Relaxed structures from a DFT study of one Ta atom on free-standing monolayer 1T-SnS2 with two S vacancies, one in each face and as close as they can be

They can include metastable forms and reference structures, such as a clean host or a free molecule. Learned potentials proposed many of the starting structures, and made any amorphous part.

A slab (S30Sn16Ta, net moment 3 μB), relaxed in r2SCAN+rVV10:
47
Lattice="14.6204 0 0 -7.3102 12.6617 0 0 0 17" pbc="T T F"
Sn 13.438 1.104 6.393
S 11.586 2.761 7.157
S 0.737 2.563 7.344
S -0.897 5.841 7.447
S 8.135 2.624 7.517
S 2.807 5.848 7.508
S 10.03 5.865 7.494
S -2.728 8.959 7.538
S -4.408 12.122 7.502
S 6.395 5.818 7.575
S 0.947 8.981 7.558
S 4.592 9.036 7.612
S 8.176 9.068 7.59
S 2.839 12.047 7.576
S -0.854 12.156 7.575
S 4.442 2.58 7.704
Sn 10.093 1.579 8.826
Sn -2.694 4.722 8.822
Sn 8.258 4.739 8.974
Sn 0.976 4.806 8.955
Sn -4.565 7.941 9.005
Sn -0.918 7.913 8.986
Sn 2.742 7.89 9.021
Sn -2.731 11.081 8.987
Sn 0.906 11.082 9.032
Sn -6.387 11.204 8.995
Ta -0.22 1.358 9.132
Sn 6.404 1.585 9.069
Sn 4.586 4.738 9.061
Sn 6.423 7.912 9.078
Sn 2.735 1.48 9.288
Sn 4.494 10.915 9.292
S 12.337 0.565 10.08
S -0.771 3.442 10.218
S 10.197 3.633 10.349
S 8.361 0.544 10.448
S -2.719 6.794 10.41
S 6.47 3.702 10.503
S 2.766 3.821 10.535
S 8.281 6.825 10.478
S 0.902 6.87 10.457
S 4.573 6.857 10.491
S -0.934 10.013 10.471
S -4.618 10.087 10.462
S 4.657 0.478 10.597
S 6.372 9.918 10.607
S 2.639 9.964 10.602

A slab (S30Sn16Ta, net moment 3 μB), relaxed in r2SCAN+rVV10:
47
Lattice="14.6204 0 0 -7.3102 12.6617 0 0 0 17" pbc="T T F"
S 4.404 8.845 6.031
S 0.907 2.599 6.056
S 4.732 2.715 6.057
S -0.966 5.741 6.12
S 2.73 5.72 6.124
S 0.861 8.942 6.143
S 10.028 5.773 6.226
S -2.784 8.949 6.182
S -4.663 12.123 6.201
S -0.932 12.12 6.187
S 2.694 12.178 6.244
S 8.271 2.64 6.295
S 11.851 2.56 6.275
S 8.303 9.025 6.252
S 6.42 5.94 6.395
Sn 2.922 1.674 7.321
Sn 4.447 10.827 7.441
Sn -0.843 1.65 7.596
Sn 0.891 4.75 7.562
Sn 2.697 7.831 7.586
Sn -0.941 7.88 7.594
Sn 6.44 1.567 7.676
Sn 11.856 4.744 7.665
Sn 4.582 4.778 7.68
Sn 10.036 7.873 7.7
Sn -2.719 11.034 7.656
Sn 0.879 11.019 7.656
Sn 10.048 1.555 7.832
Sn 8.217 4.769 7.772
Sn -6.307 10.972 7.756
Sn 6.357 8.004 8.032
S 4.487 0.542 9.021
S 2.679 3.526 8.989
S 0.872 6.809 9.047
S -0.872 3.701 9.074
S -2.718 6.838 9.113
S 2.712 9.924 9.063
S -0.92 9.998 9.119
S 8.151 0.451 9.177
S 6.348 3.646 9.161
S 10.059 3.701 9.196
S 4.287 6.685 9.232
S -4.481 10.004 9.184
S 8.391 6.777 9.296
Ta 6.161 12.068 9.255
S 11.582 0.626 9.734
S 7.142 11.163 10.969

A slab (S30Sn16Ta, net moment 3 μB), relaxed in r2SCAN+rVV10:
47
Lattice="14.6204 0 0 -7.3102 12.6617 0 0 0 17" pbc="T T F"
S 0.832 2.812 5.776
S 2.799 5.797 6.013
S 4.637 8.862 6.018
S 4.726 2.547 6.092
S 11.778 2.688 6.13
S 6.482 5.663 6.096
S -0.987 5.93 6.106
S 0.876 8.991 6.18
S 2.748 12.14 6.162
S 8.283 2.565 6.305
S 10.019 5.917 6.285
S -0.975 12.027 6.405
S -2.86 9.21 6.514
S 8.16 9.225 6.657
Sn -0.842 1.723 7.247
Sn 2.733 1.391 7.296
Sn 0.928 4.74 7.399
Sn 4.587 10.968 7.356
Sn 4.576 4.637 7.521
Sn 6.465 7.72 7.465
Sn 2.754 7.861 7.511
Sn -2.752 4.798 7.627
Sn 8.266 4.693 7.72
Sn -0.895 7.886 7.707
Sn 1.003 11.063 7.696
Sn 6.422 1.524 7.75
Sn 10.095 1.579 7.815
Sn 9.955 7.988 7.885
Sn -2.503 10.979 8.276
S 2.699 3.53 8.82
S -0.841 3.662 8.899
S 1.014 6.744 9.003
S 4.612 6.836 8.954
S 2.911 9.951 8.983
S 6.359 3.678 9.121
S 8.232 0.45 9.223
S 10.094 3.775 9.199
S -2.695 6.809 9.173
S 8.129 6.788 9.21
Ta 6.365 12.234 9.207
S 4.621 0.523 9.279
S -0.597 9.876 9.356
S 11.762 0.648 9.703
S -4.256 9.833 9.653
S 0.929 0.546 10.109
S 6.425 10.109 10.099
Sn -6.043 10.931 11.224

A slab (S30Sn16Ta, net moment 3 μB), relaxed in r2SCAN+rVV10:
47
Lattice="14.6204 0 0 -7.3102 12.6617 0 0 0 17" pbc="T T F"
S 0.948 2.728 6.393
S 4.679 2.681 6.399
S 2.662 12.168 6.401
S 8.253 2.632 6.529
S 11.937 2.559 6.536
S -0.961 5.821 6.522
S 2.746 5.788 6.509
S 6.417 5.774 6.542
S 4.553 8.824 6.463
S 0.849 8.944 6.496
S 10.038 5.852 6.59
S -1.041 12.102 6.551
S -2.878 9.012 6.651
S 8.091 9.205 6.782
S -5.017 12.082 6.92
Sn 2.825 1.731 7.71
Sn 4.585 11.165 7.709
Sn 0.896 4.734 7.922
Sn 2.733 7.908 7.938
Sn 0.916 11.061 7.929
Ta 7.54 11.289 7.867
Sn 13.707 1.443 8.004
Sn 6.414 1.564 7.968
Sn 10.05 1.564 8.012
Sn 8.237 4.733 8.014
Sn 11.884 4.706 7.994
Sn 4.577 4.755 7.979
Sn 6.343 7.839 8.043
Sn -0.938 7.907 8.025
Sn 10.015 7.924 8.179
Sn -2.774 11.068 8.173
S 2.878 10.066 9.294
S 8.175 0.489 9.424
S 4.481 0.599 9.424
S -0.857 3.579 9.409
S 2.726 3.61 9.389
S 6.372 3.665 9.442
S 0.925 6.829 9.425
S 11.728 0.523 9.496
S 10.048 3.687 9.462
S -2.71 6.781 9.507
S 4.513 6.797 9.491
S -0.815 10.022 9.482
S 8.216 6.805 9.553
S 6.579 10.081 9.652
S -4.266 9.886 9.843
Sn -6.122 11.538 10.607

A slab (S30Sn16Ta, net moment 3 μB), relaxed in r2SCAN+rVV10:
47
Lattice="14.6204 0 0 -7.3102 12.6617 0 0 0 17" pbc="T T F"
S 6.374 5.592 6.322
S 4.522 8.778 6.327
S 8.25 2.55 6.404
S 10.042 5.733 6.439
S 0.861 8.899 6.415
S -0.97 12.051 6.385
S 2.775 12.056 6.391
S 4.441 2.502 6.515
S 11.933 2.511 6.46
S 0.965 2.669 6.46
S -0.952 5.739 6.485
S 2.711 5.717 6.474
S -2.814 8.96 6.453
S -4.879 12.071 6.518
S 7.925 9.328 6.82
Sn 6.26 7.634 7.672
Sn 6.381 1.516 7.836
Sn 4.683 11.101 7.841
Sn 13.73 1.394 7.931
Sn 10.053 1.489 7.911
Sn 4.499 4.611 7.929
Sn 8.221 4.645 7.87
Sn 11.889 4.631 7.929
Sn 10.014 7.811 7.933
Sn -0.951 7.859 7.918
Sn 2.715 7.858 7.864
Sn 0.928 11.011 7.853
Sn -2.776 11.062 7.879
Sn 0.901 4.673 7.959
Sn 2.567 1.471 8.053
Ta 7.943 11.342 8.067
S 8.175 0.446 9.311
S 6.393 3.623 9.333
S 4.59 6.817 9.339
S 8.053 6.806 9.299
S -0.926 9.977 9.334
S 2.842 9.985 9.281
S 4.647 0.438 9.402
S -0.894 3.519 9.395
S 10.014 3.652 9.357
S -2.762 6.768 9.396
S 0.887 6.821 9.374
S -4.741 10.316 9.353
S 11.716 0.534 9.456
S 2.741 3.694 9.488
S 7.002 11.267 10.153
Sn -5.375 12.519 10.678

A slab (S30Sn16Ta, net moment 3 μB), relaxed in r2SCAN+rVV10:
47
Lattice="14.6204 0 0 -7.3102 12.6617 0 0 0 17" pbc="T T F"
S -5.341 12.053 6.37
S 0.901 2.797 6.649
S -2.677 8.849 6.701
S 8.039 8.894 6.726
S 10.066 5.617 6.828
S 4.622 2.542 6.927
S 11.852 2.47 6.903
S -0.909 5.705 6.88
S 6.339 5.696 6.92
S 0.957 8.909 6.947
S -0.667 12.203 6.851
S 8.216 2.553 7
S 2.785 5.746 6.985
S 2.823 12.009 7.049
S 4.516 8.986 7.079
Sn 2.563 1.37 7.747
Ta 8.054 10.841 7.945
Sn -2.731 11.12 8.059
Sn 13.719 1.32 8.213
Sn 10.111 7.795 8.166
Sn 11.91 4.613 8.332
Sn -0.949 7.846 8.296
Sn 0.902 4.648 8.36
Sn 8.241 4.695 8.37
Sn 6.318 7.797 8.363
Sn 0.836 11.004 8.438
Sn 6.397 1.516 8.522
Sn 10.037 1.525 8.477
Sn 4.573 4.655 8.457
Sn 2.69 7.802 8.473
Sn 4.271 11.002 8.791
S -4.918 10.257 9.369
S -0.863 3.413 9.737
S -1.062 9.953 9.726
S 6.461 10.312 9.668
S -2.754 6.752 9.753
S 0.809 6.754 9.839
S 8.2 6.894 9.758
S 8.253 0.438 9.929
S 6.44 3.696 9.888
S 10.078 3.678 9.862
S 4.588 6.83 9.927
S 11.787 0.518 10.001
S 2.756 3.843 10.014
S 2.527 9.867 10.069
S 4.904 0.502 10.276
Sn 2.564 1.283 10.63

A slab (S30Sn16Ta, net moment 3 μB), relaxed in r2SCAN+rVV10:
47
Lattice="14.6204 0 0 -7.3102 12.6617 0 0 0 17" pbc="T T F"
S 1.3 0 5.487
S 0.981 2.873 7.445
Ta 1.065 0.434 7.581
S 4.719 2.636 8.042
S 11.781 2.619 8.029
S -0.933 5.769 8.007
S -2.83 8.663 8.044
S -0.661 12.207 7.961
S 8.286 2.628 8.144
S 2.881 5.833 8.052
S 1.009 8.909 8.056
S 10.012 5.87 8.244
S 6.441 5.944 8.288
S 2.952 11.991 8.254
S 4.761 8.995 8.418
S 8.05 10.956 8.553
Sn 13.66 1.494 9.304
Sn 0.948 4.614 9.296
Sn -2.844 11.08 9.294
Sn 2.969 1.468 9.485
Sn -2.699 4.676 9.544
Sn -0.879 7.856 9.472
Sn 0.883 11.037 9.51
Sn 6.479 1.514 9.556
Sn 10.079 1.523 9.598
Sn 4.608 4.659 9.561
Sn 2.698 7.805 9.614
Sn 8.263 4.695 9.66
Sn -4.349 7.829 9.866
Sn 4.425 10.906 10.049
Sn 6.241 7.778 10.061
S -0.815 3.512 10.831
S -0.991 9.992 10.842
S 2.691 3.581 10.87
S 0.876 6.691 10.927
S 8.298 0.46 11.046
Sn -6.382 11.491 10.997
S 11.999 0.48 11.082
S 4.705 0.598 11.072
S 6.434 3.646 11.062
S 10.153 3.619 11.081
S -2.581 6.69 11.134
S 4.418 6.651 11.234
S 8.279 6.878 11.171
S 2.534 9.854 11.195
S -4.457 9.85 11.274
S 6.224 9.84 11.513

A slab (S30Sn16Ta, net moment 3 μB), relaxed in r2SCAN+rVV10:
47
Lattice="14.6204 0 0 -7.3102 12.6617 0 0 0 17" pbc="T T F"
Sn 13.665 0.956 6.837
S 0.902 2.739 6.835
S 11.806 2.738 6.836
S -0.956 5.761 6.82
S 2.789 5.908 6.771
S 9.919 5.908 6.771
S -2.798 9.028 6.801
S 0.887 9.028 6.801
S 4.543 8.965 6.785
S 8.166 8.965 6.785
S -0.956 12.218 6.833
S -4.527 12.282 6.765
S 2.615 12.282 6.766
S 4.552 2.745 6.93
S 8.157 2.744 6.931
S 6.354 5.924 6.971
Sn -6.297 11.088 8.032
Sn 4.386 11.088 8.034
Sn 1.033 4.876 8.137
Sn 11.676 4.876 8.136
Sn -4.606 7.985 8.281
Sn -0.956 7.966 8.263
Sn 2.695 7.985 8.281
Sn -2.744 11.152 8.284
Sn 0.832 11.152 8.284
Sn 2.681 1.666 8.397
Sn 6.354 1.666 8.371
Sn 10.028 1.666 8.397
Sn 4.568 4.833 8.397
Sn 8.141 4.833 8.396
Sn 6.355 8.05 8.509
Ta 6.355 12.337 9.556
S -2.783 6.861 9.725
S 0.872 6.861 9.725
S -4.62 10.122 9.673
S 2.708 10.122 9.673
S 4.563 0.559 9.801
S 8.146 0.559 9.801
S 2.66 3.843 9.805
S 10.05 3.843 9.805
S 4.423 6.937 9.844
S 8.286 6.937 9.843
S -0.956 10.069 9.757
S 6.355 3.767 9.888
S 0.962 0.799 10.145
S 11.747 0.799 10.145
S 6.355 10.084 10.235

A slab (S30Sn16Ta, net moment 3 μB), relaxed in r2SCAN+rVV10:
47
Lattice="14.6204 0 0 -7.3102 12.6617 0 0 0 17" pbc="T T F"
Sn 13.079 1.267 5.666
S 0.832 2.243 6.162
S 11.428 2.813 6.946
S 6.27 12.31 7.548
S 7.875 2.811 7.566
S -4.634 12.202 7.615
S -0.697 5.891 7.682
S 9.899 5.983 7.682
S 2.678 12.091 7.705
S -2.841 9.032 7.781
S -1.025 12.209 7.799
S 0.938 8.971 7.885
Ta 0.783 0.973 8.026
S 4.445 2.751 8.041
S 2.768 5.832 7.991
S 6.317 5.999 7.991
S 8.108 9.223 8.209
S 4.558 9.194 8.268
Sn 9.831 1.689 8.542
Sn 11.875 4.711 8.747
Sn 8.22 4.818 9.22
Sn -0.99 7.962 9.235
Sn -2.847 11.147 9.227
Sn 6.366 1.629 9.283
Sn -4.596 7.961 9.339
Sn 0.856 11.131 9.26
Sn 0.949 4.848 9.375
S -0.309 2.712 9.463
Sn 4.617 4.853 9.505
Sn 2.703 7.997 9.508
Sn 6.38 8.008 9.634
Sn 2.853 1.778 9.764
Sn 4.492 11.239 9.939
Sn 8.133 11.14 9.963
S 10.182 3.432 10.316
S 8.32 0.659 10.535
S -2.744 6.764 10.588
S -1.01 10.081 10.678
S 6.514 3.712 10.794
S 0.759 6.831 10.84
S 4.641 0.527 10.886
S 8.32 6.76 10.853
S -4.429 10.026 10.911
S 2.756 3.904 11.044
S 4.515 6.895 11.005
S 2.448 10.012 10.993
S 6.416 9.855 11.334

A slab (S30Sn16Ta, net moment 3 μB), relaxed in r2SCAN+rVV10:
47
Lattice="14.6204 0 0 -7.3102 12.6617 0 0 0 17" pbc="T T F"
S 0.541 1.419 5.678
Sn 13.044 0.807 7.052
S 11.485 2.852 7.214
S -4.18 12.177 7.368
S 9.836 6.043 7.579
Ta 1.235 0.887 7.789
S 8.148 2.736 7.781
S -2.71 9.024 7.752
S 8.103 9.123 7.822
S 2.703 12.036 7.784
S -0.824 12.253 7.814
S -0.827 5.81 7.854
S 0.942 8.953 7.924
S 6.275 5.917 7.954
S 4.496 9.068 8.016
S 4.597 2.806 8.11
S 2.631 5.719 8.278
Sn 11.715 4.917 8.709
Sn 10.103 1.621 9.054
S -0.227 2.099 9.053
Sn 8.227 4.855 9.24
Sn -4.583 8.073 9.187
Sn -2.715 11.194 9.155
Sn -0.945 7.94 9.297
Sn 0.852 11.133 9.322
Sn 8.15 11.184 9.289
Sn 6.491 1.679 9.369
Sn 6.381 8.017 9.386
Sn 2.663 7.923 9.526
Sn 4.628 4.858 9.63
Sn 4.323 11.081 9.558
Sn 2.97 1.809 9.813
Sn 0.835 4.755 9.969
S 11.953 0.636 10.409
S 10.321 3.775 10.455
S -2.829 6.834 10.566
S -4.585 10.189 10.641
S 8.356 0.649 10.714
S 8.301 6.977 10.721
S -1.016 10.097 10.715
S 6.37 10.19 10.805
S 4.781 0.487 10.871
S 6.628 3.809 10.884
S 4.623 7.032 10.976
S 0.795 7.139 11.035
S 2.595 10.071 10.958
S 3.093 3.766 11.322

A slab (S30Sn16Ta, net moment 3 μB), relaxed in r2SCAN+rVV10:
47
Lattice="14.6204 0 0 -7.3102 12.6617 0 0 0 17" pbc="T T F"
S 0.902 2.772 6.702
S 0.922 8.979 6.75
S -4.462 12.066 6.701
S -0.939 5.798 6.825
S 2.778 5.805 6.814
S 4.623 8.878 6.769
S -2.763 8.957 6.825
S -0.898 12.173 6.814
S 2.686 12.235 6.77
S 11.807 2.63 6.896
S 8.206 2.654 6.942
S 6.397 5.788 6.942
S 10.039 5.801 6.901
S 8.177 8.917 6.895
S 4.471 2.586 7.034
Sn 4.387 10.978 7.997
Sn -0.806 1.731 8.112
Sn -6.218 11.107 8.11
Sn -0.915 7.918 8.245
Sn 2.701 7.88 8.24
Sn 0.861 11.068 8.241
Sn -2.735 4.784 8.348
Sn 0.941 4.769 8.264
Sn -4.54 7.91 8.347
Sn -2.714 11.1 8.264
Sn 6.369 1.586 8.395
Sn 10.028 1.623 8.425
Sn 4.554 4.731 8.395
Sn 8.216 4.749 8.406
Sn 6.415 7.882 8.425
Sn 2.647 1.533 8.598
S 2.729 10.021 9.632
S -0.872 3.687 9.733
S 0.898 6.881 9.72
S -0.907 10.007 9.721
S -4.558 10.072 9.733
Ta 6.22 12.037 9.652
S 8.24 0.486 9.79
S -2.725 6.874 9.8
S 4.536 6.901 9.79
S 4.736 0.401 9.883
S 6.399 3.699 9.872
S 10.075 3.738 9.853
S 2.71 3.909 9.883
S 8.27 6.865 9.853
S 11.725 0.606 10.297
S 6.381 9.859 10.299

A slab (S30Sn16Ta, net moment 3 μB), relaxed in r2SCAN+rVV10:
47
Lattice="14.6204 0 0 -7.3102 12.6617 0 0 0 17" pbc="T T F"
S -4.635 11.751 6.106
S 5.01 2.817 6.211
S -0.979 12.057 6.439
S 6.46 5.68 6.475
S 4.508 8.934 6.519
S -2.764 8.754 6.63
S 8.124 8.931 6.58
S 2.561 12.137 6.648
S 8.402 2.559 6.732
S 0.781 8.83 6.67
S 2.551 5.7 6.795
Sn 2.783 1.599 6.863
S 10.181 5.63 6.878
S -0.812 5.492 7.125
S 12.183 2.084 7.5
Sn 6.359 7.697 7.791
Sn -2.842 11.041 7.838
Sn -6.417 11.144 7.791
Sn 6.337 1.55 7.905
Sn 4.329 11.038 7.94
Sn 4.559 4.693 7.96
Sn 0.753 11.023 8.037
Sn 2.689 7.887 8.083
Sn 8.253 4.666 8.171
Sn 10.043 7.812 8.166
Sn -0.996 7.842 8.256
Sn 9.936 1.499 8.45
S 0.508 1.872 8.376
Sn 11.945 4.495 8.712
Sn 0.9 4.898 8.841
Ta 13.413 0.335 8.937
S 4.145 0.657 8.935
S 4.651 6.966 9.447
S -4.724 10.121 9.371
S 6.316 3.642 9.465
S 8.094 6.919 9.52
S 2.7 9.996 9.498
S -1.112 10.082 9.499
S 7.865 0.43 9.562
S 2.907 3.849 9.735
S -2.818 6.946 9.795
S 0.947 7.156 9.833
S 9.791 3.631 9.906
S 11.334 0.394 10.16
S -0.736 4.065 10.572
Sn 0.972 2.048 10.894
S 6.996 12.285 10.875

A slab (S30Sn16Ta, net moment 3 μB), relaxed in r2SCAN+rVV10:
47
Lattice="14.6204 0 0 -7.3102 12.6617 0 0 0 17" pbc="T T F"
S 4.662 2.716 6.397
S 4.556 8.886 6.403
S -4.474 12.122 6.392
S 8.209 2.675 6.541
S 6.405 5.836 6.53
S -2.751 8.922 6.524
S 0.858 8.928 6.499
S 8.183 9.062 6.537
S -0.926 12.148 6.509
S 2.605 12.195 6.463
S 2.647 5.713 6.553
S 10.086 5.771 6.592
S -0.947 5.666 6.654
S 12.017 2.408 6.783
S 0.641 2.277 6.923
Sn 2.911 1.586 7.707
Sn 4.649 11.051 7.711
Ta 13.543 0.886 7.867
Sn 2.724 7.927 7.932
Sn -2.764 11.075 7.924
Sn 0.902 11.078 7.939
Sn 6.406 1.591 7.977
Sn 9.959 1.577 8.04
Sn 4.56 4.777 7.968
Sn 8.216 4.772 8.014
Sn -0.934 7.899 8.028
Sn 6.378 7.926 8.014
Sn 10.015 7.944 7.996
Sn 8.101 11.154 8.001
Sn 0.885 4.727 8.176
Sn 11.867 4.715 8.182
S 2.844 10.124 9.296
S 4.488 0.561 9.388
S 2.759 3.584 9.424
S 6.36 3.69 9.442
S 4.51 6.837 9.426
S -4.644 10.135 9.41
S -0.936 10.053 9.427
S 8.142 0.514 9.491
S -2.796 6.929 9.509
S 0.959 6.947 9.485
S 8.215 6.862 9.463
S 6.315 9.9 9.497
S 9.998 3.715 9.553
S 12.018 0.662 9.653
S -0.886 4.028 9.847
Sn -0.382 1.595 10.608

A slab (S30Sn16Ta, net moment 3 μB), relaxed in r2SCAN+rVV10:
47
Lattice="14.6204 0 0 -7.3102 12.6617 0 0 0 17" pbc="T T F"
S 6.348 12.546 6.193
S -4.296 11.975 7.089
S 4.717 2.834 7.41
S 2.828 12.451 7.441
S -2.602 8.895 7.534
S 8.234 8.876 7.549
S -0.737 12.205 7.473
S 8.305 2.765 7.638
S 1.029 9.006 7.641
S 11.91 2.83 7.67
S 10.168 5.831 7.719
S 6.422 5.857 7.691
S 4.646 8.902 7.673
Ta 12.372 0.52 7.815
S 2.664 5.816 7.759
S -0.742 5.737 7.857
Sn 2.675 1.595 8.367
Sn -6.312 11.178 8.668
Sn -2.693 11.14 8.806
Sn 6.365 1.658 8.95
Sn 0.984 11.166 9.031
Sn 4.555 4.763 9.139
Sn 8.23 4.848 9.141
Sn -4.513 7.995 9.058
Sn -0.853 8.031 9.121
Sn 2.839 7.971 9.135
Sn 9.968 1.793 9.239
Sn 6.474 7.917 9.188
Sn -2.674 4.862 9.302
Sn 4.842 10.876 9.318
Sn 0.999 5.02 9.563
S 4.369 0.633 10.154
Sn -0.412 1.334 10.341
S -4.497 10.17 10.326
S -0.9 10.209 10.446
S 8.164 0.606 10.516
S 6.394 3.675 10.541
S 2.801 10.16 10.538
S 2.756 3.723 10.609
S 4.606 6.854 10.618
S 8.322 6.909 10.608
S -2.689 7.023 10.627
S 11.773 0.744 10.691
S 10.04 3.829 10.683
S -0.863 3.853 10.807
S 0.968 7.166 10.755
S 6.495 9.872 10.768

A slab (S30Sn16Ta, net moment 3 μB), relaxed in r2SCAN+rVV10:
47
Lattice="14.6204 0 0 -7.3102 12.6617 0 0 0 17" pbc="T T F"
S 6.799 12.607 5.826
S -4.266 11.877 6.91
S 4.539 2.771 7.237
S 8.274 8.872 7.346
S -2.586 8.82 7.412
S -0.762 12.189 7.368
S 6.377 5.844 7.472
S 4.666 9.143 7.484
S 8.335 2.674 7.575
S 10.228 5.703 7.584
S 0.965 9.042 7.563
S 2.782 12.353 7.622
S 2.617 5.941 7.656
Ta 14.217 0.675 7.838
S -0.748 5.646 7.858
Sn 2.588 1.399 8.15
S 12.472 2.327 8.204
Sn -2.685 11.11 8.635
Sn -6.337 10.992 8.667
Sn 6.308 1.641 8.798
Sn 4.485 4.789 8.907
Sn 8.201 4.785 8.937
Sn -4.517 7.912 8.87
Sn 6.412 7.96 8.937
Sn 2.879 8.127 8.983
Sn 0.985 11.2 8.98
Sn 4.85 11.345 8.951
Sn -0.857 8.039 9.07
Sn 10.018 1.582 9.31
Sn -2.678 4.836 9.339
Sn 0.971 5.085 9.548
S 4.238 0.615 9.978
S -4.53 10.137 10.169
S 2.666 3.606 10.324
S 6.284 3.695 10.332
S 4.599 6.903 10.411
S 8.263 6.887 10.362
S 6.562 9.983 10.415
S -0.964 10.211 10.357
S 2.916 10.23 10.389
S 7.993 0.61 10.481
Sn 13.611 1.648 10.54
S -2.755 7.053 10.539
S 9.99 3.789 10.566
S 0.984 7.24 10.686
S -0.929 4.11 11.115
S 11.466 0.626 11.174

A slab (S30Sn16Ta, net moment 3 μB), relaxed in r2SCAN+rVV10:
47
Lattice="14.6204 0 0 -7.3102 12.6617 0 0 0 17" pbc="T T F"
S 6.579 11.609 5.65
S -4.73 12.022 7.395
S 4.905 3.001 7.537
Ta 7.505 11.759 7.591
S -0.914 12.236 7.735
S 0.869 9.04 7.825
S 2.782 12.362 7.845
S 8.433 2.733 7.935
S 2.592 5.851 7.914
S 4.574 8.864 7.883
S -2.786 9.059 7.871
S 10.168 5.796 8.01
S 6.446 6.01 7.968
S -0.93 5.823 8.072
S -0.336 1.316 8.24
S 7.948 9.393 8.246
Sn 2.677 1.851 8.405
Sn 4.786 11.205 9.113
Sn 6.357 1.706 9.161
Sn -2.847 11.235 9.176
Sn 0.928 11.191 9.221
Sn 4.535 4.827 9.273
Sn 2.742 8.067 9.325
Sn 8.212 4.845 9.386
Sn -0.949 8.144 9.365
Sn -4.615 8.064 9.503
Sn 9.952 1.552 9.587
Sn 6.273 7.964 9.614
Sn -2.748 5.075 9.684
Sn 0.922 5.092 9.678
S 4.247 0.776 10.325
Sn 8.039 11.045 10.388
S 2.818 10.239 10.638
S 2.654 3.686 10.665
S -0.961 10.278 10.706
S 8.066 0.581 10.817
Sn -0.365 1.393 10.784
S 6.34 3.717 10.75
S 11.835 0.593 10.916
S 10.119 3.738 10.886
S 4.418 6.805 10.87
S 8.181 6.865 10.946
S 0.886 7.208 10.931
S -0.93 3.944 10.983
S -2.701 7.127 11.008
S -4.363 10.16 11.056
S 6.151 9.795 11.35

A slab (S30Sn16Ta, net moment 3 μB), relaxed in r2SCAN+rVV10:
47
Lattice="14.6204 0 0 -7.3102 12.6617 0 0 0 17" pbc="T T F"
S -4.391 12.113 6.702
S 6.297 12.112 6.703
S -1.068 5.953 7.116
S 2.976 5.953 7.115
S 0.955 9.046 7.125
S -0.852 12.248 7.145
S 2.76 12.248 7.144
S 8.264 2.732 7.195
S -2.749 9.034 7.207
S 4.657 9.032 7.206
Ta 0.954 0.404 7.348
S 4.576 2.742 7.266
S 11.955 2.742 7.267
S 6.46 5.872 7.275
S 10.07 5.872 7.275
S 8.265 9.03 7.364
Sn 0.954 4.71 8.405
Sn 6.461 1.678 8.649
Sn 10.069 1.678 8.648
Sn -0.862 7.963 8.601
Sn 2.771 7.964 8.6
Sn -2.659 11.149 8.576
Sn 0.955 11.144 8.593
Sn 4.569 11.15 8.572
Sn -2.702 4.855 8.733
Sn 4.61 4.855 8.732
Sn 8.265 4.821 8.751
Sn -4.516 7.934 8.756
Sn 6.424 7.934 8.755
Sn -0.944 1.821 8.894
Sn 2.853 1.821 8.891
Sn 8.264 10.944 8.998
S 0.955 6.82 9.963
S 4.636 0.533 10.105
S 11.892 0.533 10.105
S 8.265 0.588 10.096
S -0.854 10.087 10.057
S 2.765 10.087 10.056
S 6.442 3.741 10.171
S 10.087 3.741 10.171
S 8.264 6.943 10.246
S -2.679 6.963 10.182
S 4.588 6.963 10.182
S -4.42 10.098 10.227
S 6.327 10.098 10.227
S -0.99 3.823 10.298
S 2.898 3.823 10.296

A slab (S30Sn16Ta, net moment 3 μB), relaxed in r2SCAN+rVV10:
47
Lattice="14.6204 0 0 -7.3102 12.6617 0 0 0 17" pbc="T T F"
S -4.242 12.142 6.533
S 8.296 8.965 6.831
S 4.495 8.898 6.947
S 0.851 2.69 7.019
S 4.645 2.681 6.955
S -2.724 8.889 6.959
S -0.799 12.141 6.955
S 8.282 2.639 7.15
S -0.956 5.751 7.109
S 2.751 5.787 7.125
S 0.931 8.963 7.052
S 6.382 5.657 7.207
S 10.036 5.767 7.154
S 2.682 12.254 7.176
S 11.956 2.532 7.395
Ta 6.4 9.79 7.984
Sn -6.078 11.622 8.114
Sn 2.777 1.594 8.193
Sn -2.668 11.074 8.278
Sn 6.391 1.554 8.507
Sn 0.893 4.712 8.543
Sn -0.914 7.899 8.495
Sn 2.727 7.911 8.538
Sn -4.589 7.966 8.477
Sn 0.887 11.077 8.532
Sn 4.498 4.614 8.598
Sn 8.243 4.663 8.646
Sn 11.868 4.764 8.659
Sn 9.991 1.63 8.761
Sn 4.369 11.437 8.85
Sn 6.364 7.373 9.02
Sn -0.879 1.607 9.067
S -4.607 10.247 9.708
S 4.503 0.474 9.805
S -0.967 10.04 9.91
S 2.678 3.519 9.966
S 0.908 6.869 9.987
S -2.789 6.966 10
S 2.692 10.001 10.037
S 8.077 0.5 10.064
S 6.341 3.607 10.061
S 10.018 3.736 10.173
S -0.913 3.905 10.209
S 4.371 6.653 10.201
S 8.397 6.769 10.189
S 6.597 10.026 10.225
S 11.561 0.62 10.467

A slab (S30Sn16Ta, net moment 3 μB), relaxed in r2SCAN+rVV10:
47
Lattice="14.6204 0 0 -7.3102 12.6617 0 0 0 17" pbc="T T F"
Sn 13.731 0.459 6.464
S 6.633 6.037 6.998
S 4.685 2.76 7.08
S 2.8 5.948 7.141
S 8.344 2.699 7.179
S 10.15 5.953 7.208
S 8.238 9.181 7.2
S -0.853 12.216 7.198
S 0.938 9.046 7.28
S -2.688 9.089 7.257
S 4.606 9.176 7.311
S -4.535 12.399 7.323
S -0.746 5.833 7.436
S 2.885 12.114 7.357
S 0.533 2.314 7.523
S 12.162 2.366 7.575
Sn 4.819 4.96 8.226
Sn 6.446 1.694 8.596
Sn 8.329 4.854 8.601
Sn 2.757 7.967 8.71
Sn -4.557 8.111 8.673
Sn 6.474 8.06 8.652
Sn -2.746 11.226 8.713
Sn 0.892 11.153 8.743
Sn -6.517 11.354 8.676
Sn 10.062 1.63 8.761
Sn -2.726 4.942 8.83
Sn -0.882 8.008 8.777
Sn 2.836 1.815 8.905
Sn 1.099 4.844 8.986
Sn 4.461 11.028 9.064
Ta -0.832 1.725 9.462
S 6.373 3.866 9.967
S 4.625 6.831 10.016
S 8.255 6.962 10.088
S -4.657 10.216 10.116
S 4.823 0.62 10.205
S 8.233 0.636 10.163
S 9.985 3.778 10.193
S -2.774 7.073 10.231
S -0.948 10.13 10.187
S 0.987 7.088 10.3
S 2.653 9.998 10.331
S 6.42 10.041 10.271
S 11.916 0.52 10.361
S 0.902 0.623 10.536
S -1.048 3.698 10.53
